Relaxed structures from a DFT study of P at the (10-11)[1-210] symmetric tilt grain boundary in hcp Ru

They can include metastable forms and reference structures, such as a clean host or a free molecule. Learned potentials proposed many of the starting structures, and made any amorphous part.

A periodic cell (1 P and 139 Ru atoms), relaxed in r2SCAN with the first 20 atoms held:
140
Lattice="6.7603 -4.8633 0 6.7603 4.8633 0 0 0 28.8611" pbc="T T T"
Ru 6.084 -2.667 0
Ru 8.788 -2.667 0
Ru 2.028 -0.428 0
Ru 4.732 -0.428 0
Ru 7.436 -0.428 0
Ru 10.14 -0.428 0
Ru 12.844 -0.428 0
Ru 4.732 2.196 0
Ru 7.436 2.196 0
Ru 10.14 2.196 0
Ru 7.436 -4.095 1.885
Ru 3.38 0.768 1.885
Ru 6.084 0.768 1.885
Ru 8.788 0.768 1.885
Ru 11.492 0.768 1.885
Ru 7.436 -4.095 26.977
Ru 3.38 0.768 26.977
Ru 6.084 0.768 26.977
Ru 8.788 0.768 26.977
Ru 11.492 0.768 26.977
Ru 4.73 -1.518 2.28
Ru 7.434 -1.517 2.282
Ru 10.138 -1.518 2.281
Ru 6.082 3.344 2.28
Ru 8.787 3.344 2.279
Ru 6.082 -3.01 3.978
Ru 8.788 -3.01 3.978
Ru 4.731 1.853 3.981
Ru 7.435 1.855 3.981
Ru 10.14 1.854 3.981
Ru 0.675 -0.39 4.303
Ru 3.378 -0.392 4.301
Ru 6.082 -0.393 4.301
Ru 8.787 -0.393 4.301
Ru 11.491 -0.392 4.301
Ru 4.73 -1.88 6.026
Ru 7.434 -1.882 6.025
Ru 10.14 -1.88 6.027
Ru 6.083 2.983 6.022
Ru 8.787 2.983 6.022
Ru 6.081 -4.123 6.368
Ru 2.026 0.741 6.368
Ru 4.729 0.741 6.374
Ru 7.433 0.74 6.373
Ru 10.138 0.741 6.373
Ru 3.376 -0.752 8.081
Ru 6.082 -0.754 8.076
Ru 8.787 -0.755 8.076
Ru 11.493 -0.752 8.082
Ru 7.434 4.112 8.075
Ru 4.73 -2.995 8.424
Ru 7.433 -2.997 8.428
Ru 3.376 1.869 8.424
Ru 6.083 1.865 8.42
Ru 8.783 1.865 8.42
Ru 2.019 0.38 10.149
Ru 4.733 0.376 10.138
Ru 7.433 0.377 10.142
Ru 10.134 0.376 10.138
Ru 12.848 0.38 10.149
Ru 3.365 -1.86 10.478
Ru 6.087 -1.873 10.472
Ru 8.778 -1.872 10.472
Ru 4.741 3.003 10.478
Ru 7.433 2.989 10.47
Ru 4.722 -3.362 12.148
Ru 3.384 1.501 12.148
Ru 6.08 1.506 12.165
Ru 8.787 1.507 12.165
Ru 7.434 -3.376 12.259
Ru 2.051 -0.784 12.545
Ru 4.731 -0.775 12.535
Ru 10.134 -0.774 12.535
Ru 6.053 4.08 12.543
Ru 7.432 -0.79 12.568
Ru 3.375 -2.201 14.43
Ru 6.113 -2.209 14.43
Ru 8.753 -2.21 14.429
P 0.673 0.339 14.431
Ru 3.383 0.412 14.431
Ru 6.06 0.4 14.431
Ru 8.805 0.399 14.431
Ru 11.483 0.412 14.431
Ru 7.433 2.632 14.429
Ru 4.731 2.662 14.43
Ru 2.051 -0.784 16.316
Ru 4.731 -0.776 16.326
Ru 7.432 -0.791 16.293
Ru 10.134 -0.775 16.326
Ru 6.053 4.079 16.317
Ru 7.433 -3.375 16.602
Ru 4.722 -3.362 16.713
Ru 3.384 1.502 16.713
Ru 6.08 1.506 16.696
Ru 8.787 1.507 16.696
Ru 3.365 -1.861 18.383
Ru 6.088 -1.873 18.389
Ru 8.778 -1.872 18.39
Ru 4.741 3.003 18.383
Ru 7.433 2.99 18.391
Ru 2.018 0.38 18.712
Ru 4.733 0.376 18.722
Ru 7.433 0.377 18.719
Ru 10.134 0.376 18.722
Ru 12.848 0.38 18.712
Ru 4.73 -2.995 20.437
Ru 7.433 -2.998 20.434
Ru 3.377 1.868 20.437
Ru 6.083 1.864 20.441
Ru 8.784 1.864 20.441
Ru 3.376 -0.753 20.78
Ru 6.082 -0.755 20.785
Ru 8.786 -0.755 20.786
Ru 11.492 -0.753 20.779
Ru 7.434 4.111 20.786
Ru 6.082 -4.123 22.493
Ru 2.026 0.741 22.493
Ru 4.73 0.741 22.488
Ru 7.434 0.74 22.489
Ru 10.138 0.741 22.488
Ru 4.73 -1.88 22.835
Ru 7.435 -1.881 22.837
Ru 10.14 -1.879 22.835
Ru 6.084 2.984 22.84
Ru 8.787 2.984 22.84
Ru 0.675 -0.39 24.559
Ru 3.379 -0.392 24.561
Ru 6.083 -0.393 24.561
Ru 8.787 -0.393 24.561
Ru 11.491 -0.392 24.561
Ru 6.082 -3.01 24.882
Ru 8.788 -3.01 24.883
Ru 4.732 1.853 24.881
Ru 7.435 1.855 24.88
Ru 10.139 1.854 24.881
Ru 4.73 -1.519 26.581
Ru 7.434 -1.518 26.58
Ru 10.139 -1.519 26.581
Ru 6.082 3.343 26.582
Ru 8.787 3.343 26.582

A periodic cell (1 P and 139 Ru atoms), relaxed in r2SCAN with the first 20 atoms held:
140
Lattice="6.7603 -4.8633 0 6.7603 4.8633 0 0 0 28.8611" pbc="T T T"
Ru 6.084 -2.667 0
Ru 8.788 -2.667 0
Ru 2.028 -0.428 0
Ru 4.732 -0.428 0
Ru 7.436 -0.428 0
Ru 10.14 -0.428 0
Ru 12.844 -0.428 0
Ru 4.732 2.196 0
Ru 7.436 2.196 0
Ru 10.14 2.196 0
Ru 7.436 -4.095 1.885
Ru 3.38 0.768 1.885
Ru 6.084 0.768 1.885
Ru 8.788 0.768 1.885
Ru 11.492 0.768 1.885
Ru 7.436 -4.095 26.977
Ru 3.38 0.768 26.977
Ru 6.084 0.768 26.977
Ru 8.788 0.768 26.977
Ru 11.492 0.768 26.977
Ru 4.73 -1.52 2.279
Ru 7.435 -1.521 2.279
Ru 10.138 -1.52 2.279
Ru 6.082 3.344 2.279
Ru 8.787 3.344 2.279
Ru 6.084 -3.015 3.976
Ru 8.786 -3.015 3.976
Ru 4.732 1.849 3.98
Ru 7.436 1.85 3.979
Ru 10.139 1.849 3.979
Ru 0.675 -0.399 4.298
Ru 3.378 -0.396 4.299
Ru 6.082 -0.399 4.3
Ru 8.787 -0.399 4.301
Ru 11.492 -0.396 4.299
Ru 4.728 -1.887 6.02
Ru 7.435 -1.889 6.023
Ru 10.141 -1.887 6.021
Ru 6.082 2.976 6.019
Ru 8.787 2.976 6.019
Ru 6.08 -4.128 6.365
Ru 2.027 0.735 6.365
Ru 4.729 0.732 6.367
Ru 7.433 0.727 6.37
Ru 10.139 0.732 6.366
Ru 3.372 -0.761 8.081
Ru 6.082 -0.763 8.067
Ru 8.786 -0.763 8.067
Ru 11.496 -0.761 8.081
Ru 7.435 4.091 8.078
Ru 4.733 -3.007 8.414
Ru 7.433 -3.007 8.416
Ru 3.372 1.856 8.415
Ru 6.081 1.851 8.419
Ru 8.785 1.851 8.419
Ru 2.016 0.353 10.136
Ru 4.724 0.371 10.139
Ru 10.143 0.37 10.139
Ru 12.849 0.352 10.135
Ru 7.432 0.345 10.154
Ru 3.374 -1.887 10.457
Ru 6.078 -1.879 10.463
Ru 8.789 -1.877 10.462
Ru 4.732 2.976 10.457
Ru 7.433 2.967 10.462
P 7.433 -3.398 11.974
Ru 6.069 1.472 12.145
Ru 8.798 1.472 12.145
Ru 4.71 -3.364 12.17
Ru 3.398 1.5 12.171
Ru 2.053 -0.846 12.549
Ru 6.052 4.018 12.548
Ru 7.433 -0.852 12.563
Ru 4.732 -0.793 12.552
Ru 10.134 -0.792 12.552
Ru 7.433 -4.338 14.259
Ru 3.374 0.419 14.425
Ru 6.085 0.429 14.431
Ru 8.78 0.428 14.43
Ru 11.491 0.419 14.425
Ru 7.432 2.694 14.396
Ru 3.38 -2.201 14.459
Ru 6.042 -2.155 14.521
Ru 8.823 -2.155 14.521
Ru 4.725 2.663 14.458
Ru 4.727 -0.76 16.316
Ru 10.139 -0.76 16.316
Ru 2.008 -0.736 16.294
Ru 7.433 -0.743 16.328
Ru 6.097 4.127 16.294
Ru 4.732 -3.349 16.706
Ru 7.434 -3.338 16.665
Ru 3.376 1.514 16.706
Ru 6.082 1.54 16.707
Ru 8.786 1.54 16.706
Ru 6.084 -1.852 18.401
Ru 8.783 -1.852 18.4
Ru 3.374 -1.845 18.392
Ru 4.733 3.018 18.392
Ru 7.434 3.017 18.4
Ru 2.021 0.396 18.72
Ru 4.733 0.399 18.723
Ru 7.433 0.398 18.729
Ru 10.133 0.399 18.723
Ru 12.846 0.396 18.72
Ru 4.729 -2.983 20.44
Ru 7.434 -2.982 20.443
Ru 3.378 1.88 20.441
Ru 6.082 1.884 20.445
Ru 8.785 1.884 20.445
Ru 3.377 -0.738 20.786
Ru 6.082 -0.738 20.791
Ru 8.787 -0.739 20.791
Ru 11.491 -0.738 20.785
Ru 7.434 4.123 20.789
Ru 6.082 -4.11 22.494
Ru 2.027 0.754 22.494
Ru 4.731 0.752 22.493
Ru 7.434 0.752 22.495
Ru 10.139 0.752 22.494
Ru 4.731 -1.868 22.84
Ru 7.435 -1.869 22.842
Ru 10.14 -1.869 22.84
Ru 6.083 2.996 22.842
Ru 8.788 2.996 22.842
Ru 0.675 -0.384 24.563
Ru 3.38 -0.385 24.564
Ru 6.083 -0.385 24.563
Ru 8.788 -0.385 24.563
Ru 11.491 -0.385 24.563
Ru 6.083 -3.003 24.883
Ru 8.788 -3.003 24.883
Ru 4.732 1.861 24.884
Ru 7.436 1.862 24.884
Ru 10.139 1.861 24.884
Ru 4.731 -1.517 26.582
Ru 7.435 -1.516 26.582
Ru 10.139 -1.517 26.583
Ru 6.082 3.347 26.583
Ru 8.787 3.347 26.583

A periodic cell (1 P and 139 Ru atoms), relaxed in r2SCAN with the first 20 atoms held:
140
Lattice="6.7603 -4.8633 0 6.7603 4.8633 0 0 0 28.8611" pbc="T T T"
Ru 6.084 -2.667 0
Ru 8.788 -2.667 0
Ru 2.028 -0.428 0
Ru 4.732 -0.428 0
Ru 7.436 -0.428 0
Ru 10.14 -0.428 0
Ru 12.844 -0.428 0
Ru 4.732 2.196 0
Ru 7.436 2.196 0
Ru 10.14 2.196 0
Ru 7.436 -4.095 1.885
Ru 3.38 0.768 1.885
Ru 6.084 0.768 1.885
Ru 8.788 0.768 1.885
Ru 11.492 0.768 1.885
Ru 7.436 -4.095 26.977
Ru 3.38 0.768 26.977
Ru 6.084 0.768 26.977
Ru 8.788 0.768 26.977
Ru 11.492 0.768 26.977
Ru 4.73 -1.517 2.279
Ru 7.435 -1.516 2.281
Ru 10.139 -1.517 2.279
Ru 6.082 3.347 2.279
Ru 8.787 3.346 2.279
Ru 6.083 -3.004 3.977
Ru 8.789 -3.004 3.977
Ru 4.731 1.859 3.98
Ru 7.436 1.859 3.981
Ru 10.139 1.859 3.98
Ru 0.675 -0.386 4.3
Ru 3.379 -0.387 4.3
Ru 6.082 -0.386 4.298
Ru 8.787 -0.386 4.298
Ru 11.491 -0.386 4.3
Ru 4.732 -1.873 6.025
Ru 7.435 -1.869 6.02
Ru 10.139 -1.872 6.024
Ru 6.081 2.991 6.02
Ru 8.789 2.991 6.02
Ru 6.085 -4.113 6.365
Ru 4.728 0.749 6.368
Ru 7.434 0.749 6.371
Ru 10.14 0.748 6.368
Ru 2.023 0.75 6.365
Ru 3.374 -0.745 8.075
Ru 6.084 -0.743 8.069
Ru 8.786 -0.743 8.069
Ru 11.496 -0.744 8.075
Ru 7.434 4.114 8.075
Ru 4.737 -2.979 8.429
Ru 7.434 -2.996 8.42
Ru 3.37 1.884 8.429
Ru 6.086 1.874 8.418
Ru 8.781 1.874 8.418
Ru 2.018 0.392 10.139
Ru 4.727 0.393 10.138
Ru 10.141 0.392 10.138
Ru 12.85 0.392 10.138
Ru 7.434 0.383 10.193
Ru 3.379 -1.853 10.449
Ru 4.728 3.01 10.449
Ru 6.055 -1.861 10.453
Ru 8.812 -1.86 10.453
Ru 7.434 2.998 10.467
Ru 6.07 1.536 12.142
Ru 8.798 1.537 12.142
Ru 4.717 -3.364 12.152
Ru 7.434 -3.274 12.212
Ru 3.391 1.5 12.153
Ru 2.042 -0.771 12.544
Ru 4.716 -0.8 12.538
P 7.438 -0.832 12.47
Ru 10.148 -0.8 12.538
Ru 6.064 4.092 12.544
Ru 3.364 -2.233 14.437
Ru 0.673 0.391 14.435
Ru 3.387 0.388 14.423
Ru 6.133 0.364 14.379
Ru 8.734 0.365 14.38
Ru 11.479 0.389 14.423
Ru 4.743 2.63 14.434
Ru 7.433 2.646 14.437
Ru 6.078 -2.261 14.502
Ru 8.789 -2.26 14.502
Ru 2.025 -0.79 16.316
Ru 4.729 -0.769 16.312
Ru 7.432 -0.807 16.317
Ru 10.136 -0.768 16.312
Ru 6.08 4.074 16.316
Ru 4.736 -3.351 16.682
Ru 7.434 -3.375 16.711
Ru 3.371 1.513 16.682
Ru 6.082 1.491 16.676
Ru 8.785 1.491 16.677
Ru 3.379 -1.879 18.396
Ru 6.08 -1.875 18.408
Ru 8.787 -1.875 18.408
Ru 4.727 2.984 18.396
Ru 7.433 2.972 18.385
Ru 2.028 0.365 18.727
Ru 4.729 0.368 18.721
Ru 7.433 0.367 18.717
Ru 10.138 0.369 18.721
Ru 12.838 0.365 18.727
Ru 4.73 -3.005 20.442
Ru 7.433 -3.006 20.443
Ru 3.377 1.858 20.442
Ru 6.081 1.856 20.44
Ru 8.786 1.856 20.44
Ru 3.378 -0.762 20.787
Ru 6.082 -0.76 20.79
Ru 8.786 -0.761 20.791
Ru 11.491 -0.762 20.786
Ru 7.434 4.101 20.782
Ru 6.082 -4.129 22.493
Ru 2.026 0.735 22.493
Ru 4.73 0.735 22.495
Ru 7.434 0.736 22.494
Ru 10.138 0.736 22.494
Ru 4.731 -1.885 22.841
Ru 7.435 -1.884 22.84
Ru 10.139 -1.885 22.841
Ru 6.083 2.978 22.84
Ru 8.787 2.978 22.84
Ru 0.675 -0.395 24.562
Ru 3.379 -0.395 24.562
Ru 6.083 -0.395 24.562
Ru 8.787 -0.395 24.562
Ru 11.491 -0.395 24.562
Ru 6.083 -3.013 24.884
Ru 8.787 -3.013 24.884
Ru 4.731 1.851 24.883
Ru 7.435 1.852 24.883
Ru 10.14 1.851 24.884
Ru 4.73 -1.52 26.582
Ru 7.435 -1.52 26.582
Ru 10.139 -1.521 26.583
Ru 6.083 3.343 26.583
Ru 8.787 3.343 26.583

A periodic cell (1 P and 139 Ru atoms), relaxed in r2SCAN with the first 20 atoms held:
140
Lattice="6.7603 -4.8633 0 6.7603 4.8633 0 0 0 28.8611" pbc="T T T"
Ru 6.084 -2.667 0
Ru 8.788 -2.667 0
Ru 2.028 -0.428 0
Ru 4.732 -0.428 0
Ru 7.436 -0.428 0
Ru 10.14 -0.428 0
Ru 12.844 -0.428 0
Ru 4.732 2.196 0
Ru 7.436 2.196 0
Ru 10.14 2.196 0
Ru 7.436 -4.095 1.885
Ru 3.38 0.768 1.885
Ru 6.084 0.768 1.885
Ru 8.788 0.768 1.885
Ru 11.492 0.768 1.885
Ru 7.436 -4.095 26.977
Ru 3.38 0.768 26.977
Ru 6.084 0.768 26.977
Ru 8.788 0.768 26.977
Ru 11.492 0.768 26.977
Ru 4.731 -1.517 2.275
Ru 7.434 -1.517 2.275
Ru 10.138 -1.518 2.274
Ru 6.083 3.345 2.275
Ru 8.787 3.346 2.275
Ru 6.083 -3.006 3.973
Ru 8.788 -3.007 3.97
Ru 4.731 1.857 3.97
Ru 7.436 1.857 3.97
Ru 10.14 1.856 3.97
Ru 0.674 -0.39 4.293
Ru 3.379 -0.389 4.292
Ru 6.083 -0.389 4.291
Ru 8.787 -0.389 4.292
Ru 11.492 -0.39 4.293
Ru 4.731 -1.876 6.008
Ru 7.435 -1.876 6.008
Ru 10.141 -1.876 6.01
Ru 6.083 2.987 6.013
Ru 8.786 2.987 6.01
Ru 6.082 -4.122 6.357
Ru 2.026 0.746 6.355
Ru 4.732 0.746 6.356
Ru 7.433 0.746 6.356
Ru 10.139 0.745 6.354
Ru 6.083 -0.753 8.063
Ru 3.379 -0.746 8.053
Ru 8.787 -0.746 8.053
Ru 11.487 -0.747 8.057
Ru 7.439 4.116 8.057
Ru 4.727 -2.987 8.399
Ru 7.437 -2.987 8.399
Ru 3.377 1.873 8.403
Ru 6.082 1.865 8.411
Ru 8.787 1.873 8.403
Ru 2.019 0.395 10.134
Ru 4.727 0.381 10.123
Ru 7.437 0.382 10.123
Ru 10.144 0.396 10.133
Ru 12.842 0.376 10.117
Ru 3.363 -1.855 10.433
Ru 6.081 -1.86 10.438
Ru 8.8 -1.856 10.433
Ru 4.731 3 10.447
Ru 7.432 2.999 10.447
Ru 4.723 -3.356 12.099
Ru 7.441 -3.355 12.099
Ru 6.082 1.502 12.148
Ru 3.376 1.523 12.153
Ru 8.788 1.522 12.153
Ru 4.736 -0.755 12.491
Ru 7.428 -0.754 12.49
Ru 6.081 4.093 12.538
Ru 2.019 -0.773 12.55
Ru 10.143 -0.773 12.55
Ru 7.402 -4.388 14.42
Ru 3.342 -2.198 14.395
Ru 8.821 -2.199 14.396
Ru 3.386 0.405 14.422
Ru 6.081 0.355 14.413
Ru 8.776 0.405 14.422
Ru 11.52 0.476 14.42
Ru 4.71 2.643 14.423
Ru 7.452 2.645 14.423
P 6.08 -2.33 15.013
Ru 2.019 -0.772 16.302
Ru 10.142 -0.771 16.302
Ru 6.08 4.071 16.312
Ru 4.71 -0.767 16.353
Ru 7.451 -0.766 16.354
Ru 3.373 1.522 16.701
Ru 6.082 1.493 16.702
Ru 8.79 1.522 16.702
Ru 4.721 -3.382 16.77
Ru 7.442 -3.381 16.77
Ru 3.373 -1.866 18.424
Ru 6.081 -1.859 18.437
Ru 8.79 -1.867 18.424
Ru 4.727 2.994 18.408
Ru 7.434 2.994 18.409
Ru 2.034 0.375 18.745
Ru 4.727 0.383 18.74
Ru 7.436 0.383 18.74
Ru 10.127 0.375 18.745
Ru 12.842 0.368 18.74
Ru 4.726 -2.998 20.46
Ru 7.436 -2.998 20.46
Ru 3.38 1.868 20.46
Ru 6.081 1.865 20.452
Ru 8.783 1.868 20.46
Ru 3.377 -0.751 20.805
Ru 6.082 -0.755 20.804
Ru 8.787 -0.751 20.805
Ru 11.489 -0.756 20.804
Ru 7.436 4.107 20.804
Ru 6.082 -4.124 22.504
Ru 2.026 0.742 22.507
Ru 4.731 0.742 22.506
Ru 7.433 0.742 22.505
Ru 10.139 0.741 22.507
Ru 4.732 -1.88 22.853
Ru 7.434 -1.88 22.853
Ru 10.138 -1.88 22.852
Ru 6.083 2.985 22.851
Ru 8.788 2.984 22.852
Ru 0.675 -0.392 24.569
Ru 3.38 -0.392 24.57
Ru 6.083 -0.392 24.57
Ru 8.787 -0.392 24.57
Ru 11.491 -0.392 24.569
Ru 6.083 -3.009 24.89
Ru 8.788 -3.01 24.891
Ru 4.732 1.854 24.892
Ru 7.435 1.854 24.891
Ru 10.139 1.854 24.891
Ru 4.731 -1.519 26.587
Ru 7.435 -1.519 26.587
Ru 10.139 -1.519 26.587
Ru 6.083 3.343 26.588
Ru 8.787 3.344 26.587

A periodic cell (1 P and 140 Ru atoms), relaxed in r2SCAN with the first 20 atoms held:
141
Lattice="6.7603 -4.8633 0 6.7603 4.8633 0 0 0 28.8611" pbc="T T T"
Ru 6.084 -2.667 0
Ru 8.788 -2.667 0
Ru 2.028 -0.428 0
Ru 4.732 -0.428 0
Ru 7.436 -0.428 0
Ru 10.14 -0.428 0
Ru 12.844 -0.428 0
Ru 4.732 2.196 0
Ru 7.436 2.196 0
Ru 10.14 2.196 0
Ru 7.436 -4.095 1.885
Ru 3.38 0.768 1.885
Ru 6.084 0.768 1.885
Ru 8.788 0.768 1.885
Ru 11.492 0.768 1.885
Ru 7.436 -4.095 26.977
Ru 3.38 0.768 26.977
Ru 6.084 0.768 26.977
Ru 8.788 0.768 26.977
Ru 11.492 0.768 26.977
Ru 4.731 -1.521 2.265
Ru 7.435 -1.52 2.265
Ru 10.138 -1.519 2.264
Ru 6.083 3.343 2.264
Ru 8.787 3.344 2.264
Ru 6.083 -3.012 3.956
Ru 8.789 -3.011 3.954
Ru 4.732 1.852 3.954
Ru 7.435 1.852 3.954
Ru 10.139 1.852 3.954
Ru 0.675 -0.394 4.277
Ru 3.381 -0.395 4.277
Ru 6.083 -0.397 4.276
Ru 8.785 -0.395 4.276
Ru 11.491 -0.394 4.277
Ru 4.734 -1.888 5.987
Ru 7.432 -1.888 5.986
Ru 10.138 -1.882 5.981
Ru 6.083 2.981 5.983
Ru 8.788 2.98 5.981
Ru 6.082 -4.13 6.329
Ru 2.027 0.738 6.328
Ru 4.733 0.737 6.33
Ru 7.431 0.737 6.33
Ru 10.137 0.738 6.328
Ru 3.38 -0.756 8.017
Ru 6.082 -0.754 8.027
Ru 8.785 -0.756 8.017
Ru 11.49 -0.762 8.025
Ru 7.434 4.101 8.025
Ru 4.73 -3.003 8.373
Ru 7.432 -3.003 8.373
Ru 3.385 1.865 8.36
Ru 6.081 1.869 8.375
Ru 8.778 1.865 8.36
Ru 2.056 0.357 10.044
Ru 10.107 0.356 10.044
Ru 12.842 0.343 10.073
Ru 4.722 0.382 10.071
Ru 7.441 0.382 10.071
Ru 3.372 -1.879 10.386
Ru 6.081 -1.861 10.383
Ru 8.79 -1.879 10.386
Ru 4.727 2.983 10.426
Ru 7.435 2.983 10.426
Ru 7.525 -3.481 12.02
Ru 11.398 1.38 12.02
Ru 3.352 1.54 12.133
Ru 8.81 1.539 12.133
Ru 6.082 1.507 12.153
Ru 4.624 -0.697 12.418
Ru 7.537 -0.696 12.419
Ru 6.08 4.051 12.549
Ru 2.032 -0.805 12.558
Ru 10.127 -0.805 12.558
P 6.08 -2.235 13.094
Ru 0.664 0.42 14.446
Ru 3.38 0.405 14.434
Ru 8.781 0.406 14.434
Ru 11.496 0.42 14.446
Ru 4.738 2.631 14.441
Ru 7.423 2.631 14.441
Ru 3.375 -2.209 14.485
Ru 8.786 -2.21 14.487
Ru 6.08 0.351 14.451
Ru 6.081 -2.204 15.172
Ru 2.025 -0.754 16.335
Ru 10.136 -0.754 16.335
Ru 6.08 4.093 16.343
Ru 4.632 -0.69 16.465
Ru 7.528 -0.69 16.465
Ru 3.355 1.547 16.735
Ru 6.082 1.524 16.732
Ru 8.809 1.547 16.736
Ru 7.508 -3.399 16.808
Ru 11.415 1.464 16.808
Ru 4.729 3.003 18.445
Ru 7.433 3.004 18.445
Ru 3.373 -1.861 18.479
Ru 6.081 -1.854 18.459
Ru 8.79 -1.862 18.479
Ru 2.044 0.377 18.8
Ru 4.729 0.394 18.795
Ru 7.434 0.394 18.795
Ru 10.12 0.377 18.801
Ru 12.841 0.377 18.779
Ru 4.732 -2.988 20.488
Ru 7.431 -2.988 20.488
Ru 3.383 1.877 20.5
Ru 6.081 1.887 20.492
Ru 8.781 1.877 20.5
Ru 3.381 -0.745 20.847
Ru 6.082 -0.739 20.835
Ru 8.783 -0.745 20.846
Ru 11.49 -0.745 20.833
Ru 7.434 4.118 20.833
Ru 6.083 -4.118 22.529
Ru 2.027 0.749 22.532
Ru 10.138 0.748 22.532
Ru 4.733 0.751 22.535
Ru 7.432 0.751 22.535
Ru 4.732 -1.875 22.875
Ru 7.434 -1.874 22.875
Ru 10.139 -1.872 22.881
Ru 6.083 2.992 22.879
Ru 8.787 2.991 22.88
Ru 0.675 -0.387 24.586
Ru 3.38 -0.387 24.586
Ru 6.083 -0.388 24.585
Ru 8.786 -0.387 24.586
Ru 11.491 -0.387 24.586
Ru 6.083 -3.006 24.907
Ru 8.787 -3.004 24.907
Ru 4.732 1.859 24.908
Ru 7.435 1.859 24.908
Ru 10.14 1.859 24.907
Ru 4.73 -1.519 26.597
Ru 7.435 -1.519 26.597
Ru 10.138 -1.518 26.597
Ru 6.083 3.345 26.597
Ru 8.787 3.345 26.597

A slab (1 P and 140 Ru atoms), relaxed in r2SCAN with the first 20 atoms held:
141
Lattice="6.7603 -4.8633 0 6.7603 4.8633 0 0 0 39.89" pbc="T T F"
Ru 7.432 -4.081 17.035
Ru 3.376 0.782 17.035
Ru 6.08 0.782 17.035
Ru 8.784 0.782 17.035
Ru 11.488 0.782 17.035
Ru 6.08 -2.662 18.92
Ru 8.784 -2.662 18.92
Ru 2.024 -0.418 18.92
Ru 4.728 -0.418 18.92
Ru 7.432 -0.418 18.92
Ru 10.136 -0.418 18.92
Ru 12.84 -0.418 18.92
Ru 4.728 2.201 18.92
Ru 7.432 2.201 18.92
Ru 10.136 2.201 18.92
Ru 7.432 -4.086 20.806
Ru 3.376 0.777 20.806
Ru 6.08 0.777 20.806
Ru 8.784 0.777 20.806
Ru 11.488 0.777 20.806
Ru 2.024 -0.717 6.503
Ru 4.728 -0.717 6.503
Ru 7.432 -0.717 6.503
Ru 10.136 -0.717 6.503
Ru 6.08 4.146 6.503
Ru 4.727 -3.374 6.783
Ru 7.431 -3.374 6.783
Ru 3.375 1.489 6.783
Ru 6.079 1.489 6.783
Ru 8.783 1.489 6.783
Ru 3.375 -1.839 8.44
Ru 6.079 -1.839 8.44
Ru 8.783 -1.839 8.44
Ru 4.727 3.024 8.44
Ru 7.431 3.024 8.44
Ru 2.022 0.398 8.765
Ru 4.726 0.398 8.765
Ru 7.43 0.398 8.765
Ru 10.134 0.398 8.765
Ru 12.838 0.398 8.765
Ru 4.727 -2.984 10.515
Ru 7.431 -2.984 10.515
Ru 3.375 1.88 10.515
Ru 6.079 1.879 10.515
Ru 8.783 1.88 10.515
Ru 3.376 -0.74 10.854
Ru 6.08 -0.74 10.854
Ru 8.784 -0.74 10.854
Ru 11.488 -0.74 10.854
Ru 7.432 4.123 10.854
Ru 6.08 -4.108 12.553
Ru 2.023 0.756 12.553
Ru 4.728 0.755 12.553
Ru 7.432 0.756 12.553
Ru 10.136 0.756 12.553
Ru 4.727 -1.864 12.903
Ru 7.431 -1.864 12.904
Ru 10.136 -1.864 12.903
Ru 6.079 2.999 12.904
Ru 8.783 2.999 12.903
Ru 0.671 -0.38 14.626
Ru 3.375 -0.38 14.626
Ru 6.08 -0.38 14.626
Ru 8.784 -0.38 14.626
Ru 11.488 -0.38 14.626
Ru 6.08 -2.996 14.942
Ru 8.784 -2.996 14.942
Ru 4.728 1.867 14.942
Ru 7.432 1.867 14.941
Ru 10.136 1.867 14.942
Ru 4.727 -1.507 16.642
Ru 7.431 -1.507 16.642
Ru 10.136 -1.507 16.642
Ru 6.079 3.356 16.642
Ru 8.784 3.356 16.642
Ru 4.728 -1.509 21.198
Ru 7.432 -1.509 21.198
Ru 10.135 -1.509 21.198
Ru 6.079 3.355 21.198
Ru 8.784 3.355 21.198
Ru 6.08 -2.999 22.897
Ru 8.784 -2.999 22.897
Ru 4.728 1.864 22.897
Ru 7.432 1.864 22.896
Ru 10.137 1.864 22.897
Ru 0.671 -0.382 23.217
Ru 3.375 -0.382 23.218
Ru 6.079 -0.382 23.218
Ru 8.784 -0.382 23.218
Ru 11.488 -0.382 23.218
Ru 4.727 -1.868 24.939
Ru 7.432 -1.871 24.937
Ru 10.136 -1.869 24.939
Ru 6.081 2.994 24.937
Ru 8.783 2.994 24.938
Ru 6.079 -4.111 25.283
Ru 7.431 0.749 25.283
Ru 2.024 0.752 25.283
Ru 4.728 0.751 25.284
Ru 10.135 0.751 25.284
Ru 3.377 -0.74 26.99
Ru 6.081 -0.742 26.994
Ru 8.783 -0.742 26.994
Ru 11.487 -0.74 26.99
Ru 7.432 4.123 26.986
Ru 4.727 -2.985 27.335
Ru 7.431 -2.981 27.333
Ru 3.376 1.878 27.335
Ru 6.08 1.875 27.335
Ru 8.783 1.874 27.335
Ru 2.019 0.385 29.036
Ru 4.725 0.386 29.038
Ru 7.431 0.383 29.046
Ru 10.139 0.386 29.038
Ru 12.845 0.385 29.036
Ru 3.37 -1.859 29.375
Ru 6.082 -1.865 29.394
Ru 8.781 -1.865 29.394
Ru 4.732 3.003 29.376
Ru 7.431 3.006 29.374
Ru 7.43 -3.352 31.147
Ru 4.715 -3.346 31.104
Ru 3.386 1.517 31.104
Ru 6.076 1.529 31.112
Ru 8.785 1.529 31.112
Ru 2.031 -0.714 31.441
Ru 6.071 4.149 31.441
Ru 4.744 -0.712 31.455
Ru 7.431 -0.71 31.462
Ru 10.118 -0.712 31.454
Ru 3.372 -2.228 33.104
Ru 4.73 2.636 33.103
Ru 7.431 2.625 33.091
Ru 6.075 -2.284 33.163
Ru 8.787 -2.287 33.163
Ru 0.671 0.34 33.403
Ru 3.379 0.411 33.382
Ru 6.015 0.428 33.437
Ru 8.848 0.428 33.437
Ru 11.484 0.411 33.381
P 7.433 -1.013 34.615
